Relaxed structures from a DFT study of the aqueous equilibrium [Te(OH)6] ⇌ [TeO(OH)5]⁻ + H⁺

They can include metastable forms and fragments. Learned potentials proposed many of the starting structures.

A dissolved species (6 H, 6 O and 1 Te atoms, singlet), relaxed in B3LYP-D4 in a continuum of water:
13
pbc="F F F"
Te -0.103 -0.119 -0.059
O -0.507 -0.611 1.806
O -0.008 -2.035 -0.467
O -0.34 1.808 0.321
O 1.805 -0.055 0.457
O -1.995 -0.171 -0.574
O 0.317 0.226 -1.952
H -0.64 0.196 2.336
H 0.877 -2.373 -0.236
H 0.51 2.182 0.616
H 2.344 0.137 -0.333
H -2.542 -0.37 0.208
H 0.282 1.186 -2.123

A dissolved species (6 H, 6 O and 1 Te atoms, singlet), relaxed in B3LYP-D4 in a continuum of water:
13
pbc="F F F"
Te -0.094 -0.041 0.151
O 1.49 0.344 1.257
O -1.656 -0.411 -0.993
O 0.298 1.653 -0.793
O -1.319 0.852 1.396
O 0.953 -1.132 -1.124
O -0.431 -1.587 1.309
H 1.927 1.153 0.932
H -1.377 -0.919 -1.777
H -0.309 1.753 -1.55
H -1.378 1.797 1.163
H 1.9 -1.085 -0.897
H -0.004 -2.374 0.925

A dissolved species with 12 outer waters (30 H, 18 O and 1 Te atoms, singlet), relaxed in B3LYP-D4 in a continuum of water:
49
pbc="F F F"
Te -0.626 -1.131 -0.116
O -0.982 -2.985 -0.579
O 1.138 -1.602 0.631
O -1.429 -1.51 1.636
O -2.432 -0.787 -0.851
O -0.448 0.779 0.411
O 0.192 -0.841 -1.878
H -0.14 -3.475 -0.816
H 1.868 -1.047 0.242
H -1.242 -0.777 2.275
H -2.773 0.085 -0.533
H 0.341 1.24 0.002
H 0.098 0.103 -2.231
O 2.396 -2.274 -2.592
H 1.652 -1.68 -2.325
H 3.169 -1.937 -2.115
O 3.227 -0.008 -0.051
H 3.98 -0.302 -0.586
H 3.572 0.142 0.871
O 1.565 -0.905 3.297
H 1.371 -1.239 2.391
H 0.817 -0.299 3.473
O 1.189 -4.381 -1.325
H 1.734 -3.686 -1.773
H 1.71 -4.653 -0.554
O 3.862 0.356 2.542
H 3.026 -0.034 2.91
H 3.84 1.292 2.794
O -2.909 -0.392 -3.535
H -2.15 -0.657 -4.075
H -2.662 -0.646 -2.614
O 1.646 2.095 -0.626
H 2.345 1.408 -0.475
H 1.915 2.878 -0.123
O -2.535 2.298 -2.807
H -2.761 1.402 -3.148
H -2.764 2.255 -1.855
O -0.74 0.705 3.166
H -1.507 1.206 3.531
H -0.591 1.048 2.261
O -2.918 1.844 -0.051
H -2.004 1.7 0.283
H -3.447 2.132 0.708
O 0.133 1.591 -2.888
H 0.652 2.007 -2.169
H -0.785 1.951 -2.817
O -2.909 2.05 4.218
H -3.752 1.693 3.896
H -2.934 2.989 3.973

A dissolved species with 12 outer waters (30 H, 18 O and 1 Te atoms, singlet), relaxed in B3LYP-D4 in a continuum of water:
49
pbc="F F F"
Te -0.708 0.1 0.04
O -1.057 -1.794 -0.29
O 0.823 -0.286 1.232
O -1.899 -0.022 1.576
O -2.286 0.452 -1.11
O -0.487 2.033 0.314
O 0.492 0.27 -1.52
H -0.252 -2.254 -0.663
H 1.578 -0.772 0.767
H -1.632 0.621 2.304
H -2.706 1.308 -0.874
H 0.473 2.332 0.337
H 0.32 -0.409 -2.23
O 2.821 -1.575 0.082
H 3.157 -0.825 -0.452
H 2.299 -2.132 -0.543
O 3.088 0.936 -1.147
H 3.522 1.203 -1.972
H 2.152 0.726 -1.388
O 2.02 2.903 0.528
H 2.098 2.587 1.453
H 2.54 2.267 -0.013
O 0.07 -1.505 -3.526
H 0.436 -1.212 -4.374
H -0.916 -1.401 -3.595
O 0.235 -1.925 3.427
H 0.407 -1.359 2.642
H 1.108 -2.259 3.679
O 0.949 -5.76 -1.495
H 0.041 -6.103 -1.506
H 1.377 -6.179 -2.259
O -2.598 -1.085 -3.369
H -2.971 -0.544 -4.082
H -2.559 -0.489 -2.585
O -1.296 1.653 3.55
H -1.764 2.478 3.276
H -0.336 1.82 3.439
O 1.479 1.689 2.996
H 1.305 0.907 2.417
H 2.063 1.371 3.7
O 1.054 -3.015 -1.452
H 1.01 -3.998 -1.517
H 0.814 -2.654 -2.333
O -2.924 3.104 -0.027
H -3.037 3.829 -0.661
H -1.952 2.95 0.035
O -2.878 3.762 2.695
H -2.495 4.65 2.766
H -2.976 3.607 1.727

A dissolved species with 12 outer waters (30 H, 18 O and 1 Te atoms, singlet), relaxed in B3LYP-D4 in a continuum of water:
49
pbc="F F F"
Te -1.205 1.075 -0.207
O -0.973 -0.643 0.713
O 0.46 1.746 0.606
O -2.239 1.765 1.295
O -2.875 0.364 -0.942
O -1.544 2.823 -1.056
O -0.124 0.464 -1.772
H -0.01 -0.925 0.747
H 1.107 2.137 -0.052
H -1.972 1.333 2.152
H -2.896 0.449 -1.935
H -0.934 2.965 -1.818
H -0.535 -0.319 -2.24
O -2.956 0.351 -3.655
H -2.319 -0.399 -3.659
H -2.463 1.1 -4.026
O -1.161 -1.653 -3.073
H -1.379 -2.224 -2.282
H -0.525 -2.151 -3.608
O 0.394 2.81 -3.079
H 0.265 1.847 -2.926
H 0.284 2.957 -4.03
O 2.349 2.694 -1.061
H 1.826 2.905 -1.863
H 2.678 1.785 -1.228
O -1.711 -2.904 -0.768
H -1.598 -2.086 -0.232
H -0.921 -3.441 -0.522
O 1.511 -1.615 0.795
H 2.03 -1.119 0.122
H 1.882 -1.393 1.683
O 2.512 -0.105 -1.296
H 1.565 0.047 -1.539
H 2.901 -0.585 -2.043
O 2.144 -0.949 3.353
H 3.006 -1.027 3.788
H 1.899 0.009 3.384
O 1.084 1.549 3.21
H 1.464 2.378 3.538
H 0.899 1.687 2.245
O -1.464 0.713 3.679
H -1.915 1.11 4.439
H -0.55 1.093 3.679
O 0.643 -4.118 0.089
H 1.215 -4.465 -0.612
H 1.05 -3.256 0.351
O -0.465 -1.955 3.961
H -0.912 -1.087 3.883
H 0.477 -1.735 3.814

A dissolved species (5 H, 6 O and 1 Te atoms, charge -1, singlet), relaxed in B3LYP-D4 in a continuum of water:
12
pbc="F F F"
Te -0.227 0.456 -0.148
O -0.261 1.229 1.695
O -1.219 1.859 -0.838
O 0.985 -0.994 0.567
O -0.213 -0.505 -1.911
O 1.505 1.363 -0.568
O -1.776 -0.682 0.447
H 0.286 0.677 2.281
H 0.423 -1.709 0.914
H 0.343 -1.299 -1.83
H 2.243 0.794 -0.288
H -2.089 -1.19 -0.322

A dissolved species (3 H, 5 O and 1 Te atoms, charge -1, singlet), relaxed in B3LYP-D4 in a continuum of water:
9
pbc="F F F"
Te -0.35 0.296 0.047
O 0.079 0.298 -1.933
O -2.146 0.274 -0.343
O -0.772 -0.048 1.984
O 0.757 1.727 0.406
O 0.529 -1.468 0.135
H 1.006 0.569 -2.053
H 0.038 0.04 2.515
H 0.859 -1.687 -0.757

A dissolved species with 12 outer waters (29 H, 18 O and 1 Te atoms, charge -1, singlet), relaxed in B3LYP-D4 in a continuum of water:
48
pbc="F F F"
Te 0.524 0.005 0.211
O 0.61 1.471 1.521
O -0.689 0.936 -0.894
O 1.878 -0.925 1.374
O 0.487 -1.638 -0.941
O 2.02 0.827 -0.791
O -0.908 -0.84 1.321
H 0.621 1.14 2.465
H 1.642 -1.881 1.426
H 1.309 -1.723 -1.499
H 2.859 0.337 -0.635
H -1.393 -1.516 0.784
O 0.054 4.14 1.049
H -0.825 3.964 0.657
H 0.367 3.228 1.242
O -0.18 0.971 -3.503
H -0.337 0.938 -2.514
H -0.859 0.391 -3.88
O -1.965 1.739 4.49
H -2.356 1.482 3.611
H -2.511 1.291 5.152
O 4.165 -0.984 -0.291
H 3.782 -1.46 -1.059
H 3.514 -1.13 0.427
O -2.116 -2.601 -0.495
H -2.579 -1.838 -0.919
H -1.223 -2.555 -0.887
O 2.312 0.093 -4.151
H 2.296 -0.119 -5.096
H 1.394 0.409 -3.938
O -2.874 0.978 2.058
H -2.774 1.702 1.4
H -2.185 0.325 1.792
O -2.254 2.847 0.071
H -1.645 2.148 -0.311
H -2.91 3.025 -0.618
O 0.554 0.783 4.113
H -0.367 1.078 4.339
H 0.545 -0.18 4.218
O 2.709 -1.96 -2.459
H 2.606 -1.253 -3.153
H 2.755 -2.803 -2.934
O -3.034 -0.225 -1.532
H -2.159 0.193 -1.299
H -3.071 -0.205 -2.499
O 1.114 -3.62 0.952
H 0.319 -3.867 1.448
H 0.777 -3.12 0.177

A dissolved species with 12 outer waters (29 H, 18 O and 1 Te atoms, charge -1, singlet), relaxed in B3LYP-D4 in a continuum of water:
48
pbc="F F F"
Te -0.338 -0.346 0.572
O -0.687 0.062 2.474
O -0.966 1.318 -0.061
O 0.401 -2.08 1.243
O 0.028 -0.875 -1.312
O 1.516 0.309 0.858
O -2.109 -1.249 0.513
H -0.57 1.036 2.67
H -0.2 -2.823 1.007
H 0.2 -1.842 -1.432
H 2.134 0.053 0.126
H -2.586 -1.029 -0.336
O 2.683 -2.842 -0.159
H 1.955 -2.546 0.436
H 3.011 -2.005 -0.552
O -2.152 1.467 -2.434
H -1.471 1.332 -3.11
H -1.666 1.393 -1.563
O 0.74 3.073 -1.106
H 0.096 2.426 -0.694
H 0.189 3.763 -1.506
O -3.508 -0.791 -1.766
H -3.321 -1.508 -2.392
H -3.052 0.006 -2.141
O 1.859 2.951 1.486
H 1.807 1.978 1.329
H 1.547 3.303 0.627
O -1.421 -3.975 0.154
H -0.83 -3.936 -0.627
H -1.89 -3.114 0.154
O 3.339 -0.272 -1.137
H 4.168 0.216 -1.021
H 2.824 0.214 -1.832
O 1.509 0.917 -2.762
H 1.308 1.759 -2.297
H 0.904 0.27 -2.326
O -0.411 2.69 3.073
H -1.169 2.974 2.511
H 0.392 2.902 2.539
O -2.527 2.966 1.301
H -2.569 3.762 0.751
H -1.988 2.311 0.771
O 0.213 -1.484 4.565
H -0.1 -0.944 3.8
H -0.149 -1.035 5.343
O 0.596 -3.539 -1.76
H 0.796 -3.779 -2.677
H 1.468 -3.437 -1.298

A dissolved species with 12 outer waters (29 H, 18 O and 1 Te atoms, charge -1, singlet), relaxed in B3LYP-D4 in a continuum of water:
48
pbc="F F F"
Te 0.625 -0.435 -0.174
O 0.59 0.164 1.717
O -0.035 1.166 -0.899
O 1.45 -2.122 0.475
O 0.615 -1.236 -2.015
O 2.47 0.208 -0.44
O -1.188 -1.22 0.204
H -0.079 0.882 1.879
H 0.839 -2.566 1.11
H 0.788 -2.191 -1.951
H 3.115 -0.256 0.153
H -1.552 -1.759 -0.551
O -2.416 4.174 -1.469
H -2.569 3.199 -1.559
H -3.197 4.509 -1.005
O 4.301 -0.91 1.287
H 3.794 -0.718 2.121
H 5.115 -0.388 1.347
O -1.752 -0.636 -3.4
H -0.868 -0.777 -2.993
H -2.141 0.091 -2.867
O -2.557 1.434 -1.62
H -1.601 1.312 -1.343
H -3.034 1.149 -0.812
O 2.653 -0.414 3.376
H 2.874 0.383 3.882
H 1.877 -0.158 2.817
O -1.238 2.14 2.215
H -0.909 2.82 1.567
H -1.199 2.552 3.091
O -3.189 0.51 0.997
H -2.657 1.168 1.493
H -2.514 -0.163 0.747
O -0.22 3.598 0.203
H -0.971 3.932 -0.337
H -0.033 2.705 -0.194
O -0.613 -3.087 2.157
H -0.939 -3.963 1.901
H -1.053 -2.461 1.537
O 4.56 -3.635 0.827
H 5.477 -3.873 1.026
H 4.507 -2.669 1.009
O -2.418 -2.696 -1.723
H -2.34 -2.016 -2.438
H -3.361 -2.724 -1.499
O 0.596 1.939 -3.405
H -0.009 1.426 -3.962
H 0.407 1.614 -2.486
